Relaxed surfaces of IrAlY2H12 (I-42d)

Miller indices refer to the conventional cell with roughly a = 6.8 Å, c = 13.6 Å. A slab's termination, or an adsorbate's site, needn't be the most stable one. Unless it was free, the lattice is the bulk crystal's, which may come from another functional.

A (110) slab (6 Al, 72 H, 6 Ir and 12 Y atoms), relaxed in r2SCAN:
96
Lattice="8.3613 0 0 -2.8574 7.8579 0 0 0 29.7085" pbc="T T F"
H 1.835 2.963 7.609
H 3.356 5.171 7.649
H 0.573 0.93 7.715
H 4.802 6.971 7.74
Al 2.861 3.865 8.57
H -1.593 6.954 8.826
Ir 8.279 0.049 8.942
H 6.903 1.018 8.892
H 4.201 2.924 8.88
H 1.402 4.877 8.862
Y 0.178 2.86 9.083
Y 2.855 6.716 9.126
H 2.141 2.948 9.946
H 4.894 0.931 10.047
H 6.292 2.978 10.044
H 3.479 4.835 9.969
H 0.694 0.97 10.121
H -0.732 4.9 10.075
H 0.65 6.876 10.059
H 4.828 6.881 10.139
Y 4.122 2.963 11.128
H 2.791 0.991 11.238
Ir -1.432 3.939 11.249
H 5.573 4.882 11.215
Y -1.456 6.896 11.234
Al 4.167 0.015 11.29
H -0.059 2.988 11.328
H 2.698 6.843 11.307
H 2.078 2.965 12.446
H 6.231 2.981 12.407
H 3.436 4.884 12.447
H 0.702 0.991 12.469
H 4.881 0.979 12.482
H -0.805 4.895 12.452
H 0.626 6.878 12.482
H 4.823 6.859 12.466
H 4.111 2.967 13.611
Ir 2.756 3.925 13.62
H 1.393 4.885 13.612
H 6.974 0.982 13.656
Y -0.033 2.933 13.689
H -1.464 6.873 13.691
Y 2.734 6.889 13.676
Al -2.853 7.855 13.658
H 2.087 2.959 14.8
H 6.223 2.954 14.841
H -0.73 4.905 14.837
H 3.439 4.885 14.797
H 0.699 0.976 14.871
H 4.868 0.956 14.912
H 0.659 6.888 14.908
H 4.794 6.883 14.867
H -0.036 2.944 16.018
Y 4.163 2.96 16.032
Y -1.462 6.862 16.02
H 2.822 0.956 16.097
Al -1.424 3.926 16.05
H 5.545 4.911 16.052
H 2.682 6.896 16.097
Ir 1.327 7.854 16.088
H 2.054 2.949 17.227
H 6.252 2.93 17.242
H -0.727 4.92 17.24
H 3.452 4.908 17.226
H 0.623 0.966 17.257
H 4.865 0.955 17.262
H 0.65 6.894 17.263
H 4.802 6.91 17.301
H 4.126 2.915 18.402
Al 2.738 3.944 18.419
H -1.488 6.917 18.381
Ir -0.003 0.01 18.459
H 7.002 0.953 18.493
Y -0.028 2.967 18.474
H 1.362 4.92 18.47
Y 2.693 6.891 18.58
H 0.696 0.971 19.633
H 2.079 2.947 19.649
H 6.257 2.952 19.569
H -0.734 4.899 19.588
H 4.907 0.907 19.74
H 3.465 4.86 19.661
H 4.863 6.907 19.664
H 0.712 6.877 19.763
Y 4.284 2.787 20.583
Y -1.251 6.789 20.626
H 2.83 0.948 20.846
Ir 6.85 3.978 20.767
H 5.475 4.947 20.816
H 2.772 6.853 20.828
H -0.165 3.025 20.883
Al 1.432 7.794 21.139
H 6.23 3.042 21.969
H -0.856 4.859 21.994
H 4.785 1.242 22.059
H 0.406 6.892 22.1

A (110) slab (6 Al, 72 H, 6 Ir and 12 Y atoms), relaxed in r2SCAN with the first 32 atoms held:
96
Lattice="8.3613 0 0 -2.8574 7.8579 0 0 0 28.5401" pbc="T T F"
Y 4.145 2.933 12.447
Al 4.181 0 12.464
H 2.786 0.977 12.464
H -0.067 2.975 12.464
Ir -1.429 3.929 12.464
H 5.571 4.883 12.464
Y -1.446 6.889 12.48
H 2.718 6.881 12.464
H 6.254 2.958 13.631
H -0.76 4.886 13.648
H 0.686 0.995 13.661
H 4.867 0.995 13.664
H 2.074 2.958 13.695
H 3.421 4.886 13.678
H 0.642 6.869 13.672
H 4.822 6.869 13.654
Y 2.735 6.889 14.845
Al 0 0 14.862
H 6.966 0.977 14.862
Y -0.036 2.933 14.879
H 4.114 2.975 14.862
Ir 2.752 3.929 14.862
H 1.39 4.883 14.862
H -1.462 6.881 14.862
H 2.081 2.974 16.046
H 3.432 4.898 16.029
H 0.696 0.978 16.07
H 4.861 0.969 16.093
H 6.232 2.944 16.06
H -0.733 4.907 16.052
H 0.653 6.903 16.076
H 4.803 6.873 16.063
H 4.643 1.069 6.306
H 2.547 0.244 6.817
Al -0.94 3.676 7.241
Ir 4.072 0.147 7.56
H 5.548 4.799 7.696
H 5.669 0.025 7.941
H 0.361 2.834 7.897
Y 4.467 2.7 7.962
Y -1.465 6.54 7.95
H 6.575 2.7 8.431
H -0.661 4.68 8.658
H 2.344 2.893 8.807
H 0.64 6.941 8.755
H 0.703 0.853 8.884
H 3.354 5.089 8.87
H 4.792 6.824 8.937
H 6.997 0.927 10.046
Y 0.042 2.902 10.027
Al 2.797 3.984 10.023
H 1.321 4.828 9.999
Y 2.619 6.894 9.998
H 4.284 3.086 10.126
Ir 5.475 7.814 10.093
H -1.541 6.825 10.172
H 4.832 1.002 11.228
H 2.128 2.919 11.2
H 0.628 0.937 11.261
H 6.293 2.963 11.265
H -0.74 4.883 11.286
H 3.39 4.954 11.28
H 0.61 6.878 11.258
H 4.747 6.922 11.284
H -0.017 2.981 17.227
Al 6.907 3.944 17.247
H 2.688 6.893 17.198
H 2.832 0.953 17.265
H 5.528 4.913 17.283
Y -1.472 6.88 17.279
Ir 1.324 7.857 17.259
Y 4.124 2.979 17.367
H 0.723 0.956 18.41
H 0.655 6.887 18.442
H 4.86 6.863 18.422
H 4.865 0.941 18.453
H 2.145 2.944 18.539
H 6.289 2.953 18.488
H -0.735 4.902 18.473
H 3.468 4.841 18.561
Y 0.168 2.882 19.403
Y 2.883 6.718 19.439
Ir 8.308 0.054 19.599
H 6.925 1.014 19.62
H 4.191 2.908 19.619
H 1.407 4.879 19.652
H -1.554 6.974 19.723
Al 2.853 3.851 19.935
H 0.601 0.968 20.801
H -1.245 4.447 20.833
H 4.828 6.998 20.821
H 1.805 2.94 20.868
H 3.358 5.117 20.902
H 0.992 7.552 20.971
H -1.024 3.967 21.369
H 1.492 7.354 21.496

A (102) slab (10 Al, 120 H, 10 Ir and 20 Y atoms), relaxed in r2SCAN:
160
Lattice="6.7838 0 0 0 19.2792 0 0 0 27.372" pbc="T T F"
H 3.176 5.968 7.618
H 3.218 8.629 7.606
H 3.237 10.823 7.619
H 3.388 3.585 7.742
H 3.135 13.494 7.654
H 3.337 1.351 7.765
H 3.354 15.816 7.765
H 3.321 18.053 7.762
Al 3.506 7.303 8.567
Al 3.501 12.151 8.585
H 4.957 2.439 8.872
H 1.626 2.526 8.886
H 1.737 7.349 8.862
H 5.148 7.294 8.901
H 1.737 12.063 8.871
H 5.141 12.186 8.891
H 1.615 16.904 8.904
H 4.946 16.958 8.867
Ir 3.312 2.484 8.963
Ir 3.298 16.93 8.973
Y 1.846 0.073 9.121
Y 1.907 4.928 9.094
Y 1.979 9.729 9.068
Y 1.868 14.495 9.134
H 3.447 6.15 9.949
H 3.477 8.481 9.94
H 0.045 8.559 10.036
H 0.041 10.9 10.026
H 3.487 10.973 9.965
H 3.418 13.291 9.973
H 6.78 1.272 10.088
H 0.011 3.739 10.103
H 3.429 3.687 10.136
H 0.006 6.079 10.072
H 0.026 13.348 10.078
H 0.017 15.706 10.067
H 6.779 18.173 10.104
H 3.374 1.309 10.168
H 3.411 15.74 10.156
H 3.376 18.119 10.167
Y 5.033 7.328 11.139
Y 5.051 12.146 11.141
Ir 0.001 9.734 11.218
H 5.134 9.734 11.163
H 1.685 0.084 11.315
H 5.065 0.086 11.314
Al 6.75 0.091 11.324
Y 5.074 2.491 11.296
H 1.662 4.944 11.34
H 5.123 4.913 11.254
Ir 6.774 4.926 11.277
H 1.672 9.737 11.309
H 1.698 14.531 11.324
H 5.066 14.548 11.27
Al 6.751 14.537 11.307
Y 5.088 16.958 11.28
H 3.406 6.131 12.433
H 6.74 6.105 12.441
H 3.395 8.551 12.42
H 6.738 8.569 12.401
H 6.74 10.905 12.395
H 0.008 1.307 12.507
H 3.377 1.307 12.548
H 3.395 3.722 12.523
H 6.757 3.775 12.473
H 3.397 10.977 12.464
H 3.393 13.332 12.462
H 6.783 13.343 12.498
H 6.782 15.752 12.491
H 0.007 18.187 12.539
H 3.407 15.811 12.564
H 3.411 18.166 12.559
H 1.703 7.326 13.626
Al 3.419 7.346 13.629
H 1.727 12.153 13.638
Ir 3.396 12.156 13.637
H 5.052 12.16 13.631
Y 1.693 0.135 13.708
H 1.703 2.542 13.747
Al 3.419 2.523 13.743
H 5.108 2.52 13.708
Y 1.732 4.934 13.686
H 5.108 7.349 13.664
Y 1.693 9.734 13.664
Y 1.68 14.574 13.686
H 1.727 16.995 13.734
Ir 3.396 16.991 13.735
H 5.052 16.988 13.741
H 3.395 6.146 14.849
H 3.377 8.561 14.824
H 0.007 10.961 14.833
H 3.411 10.982 14.813
H 3.407 13.337 14.808
H 3.406 3.738 14.939
H 6.74 3.763 14.931
H 6.757 6.093 14.899
H 0.008 8.561 14.865
H 6.782 13.395 14.881
H 3.393 15.816 14.91
H 6.783 15.805 14.874
H 3.397 18.171 14.908
H 3.395 1.317 14.952
H 6.738 1.299 14.971
H 6.74 18.242 14.977
H 1.662 4.924 16.032
Al 6.75 9.778 16.048
H 1.698 14.617 16.048
H 1.672 0.132 16.063
Ir 6.774 4.943 16.095
H 5.123 4.955 16.118
Y 5.074 7.377 16.076
H 1.685 9.784 16.057
H 5.065 9.782 16.058
Y 5.088 12.189 16.092
H 5.066 14.599 16.102
Al 6.751 14.61 16.065
Ir 0.001 0.134 16.154
H 5.134 0.134 16.209
Y 5.033 2.54 16.233
Y 5.051 17.002 16.231
H 3.429 6.181 17.236
H 3.374 8.559 17.204
H 3.376 11.029 17.205
H 3.411 13.408 17.216
H 0.045 1.309 17.336
H 0.006 3.789 17.3
H 0.011 6.13 17.269
H 6.78 8.597 17.284
H 6.779 10.974 17.268
H 0.017 13.441 17.305
H 0.026 15.8 17.294
H 0.041 18.247 17.346
H 3.477 1.388 17.432
H 3.447 3.719 17.423
H 3.418 15.856 17.399
H 3.487 18.174 17.407
Y 1.868 14.652 18.238
Y 1.979 0.14 18.304
Y 1.907 4.94 18.278
Y 1.846 9.796 18.251
Ir 3.312 7.384 18.409
Ir 3.298 12.218 18.399
H 1.737 2.519 18.51
H 5.148 2.575 18.471
H 1.626 7.342 18.486
H 4.957 7.429 18.5
H 1.615 12.243 18.468
H 4.946 12.189 18.505
H 5.141 16.962 18.481
H 1.737 17.085 18.501
Al 3.506 2.565 18.805
Al 3.501 16.997 18.787
H 3.388 6.283 19.63
H 3.337 8.517 19.607
H 3.321 11.095 19.61
H 3.354 13.332 19.607
H 3.135 15.654 19.718
H 3.218 1.239 19.766
H 3.176 3.9 19.754
H 3.237 18.325 19.753
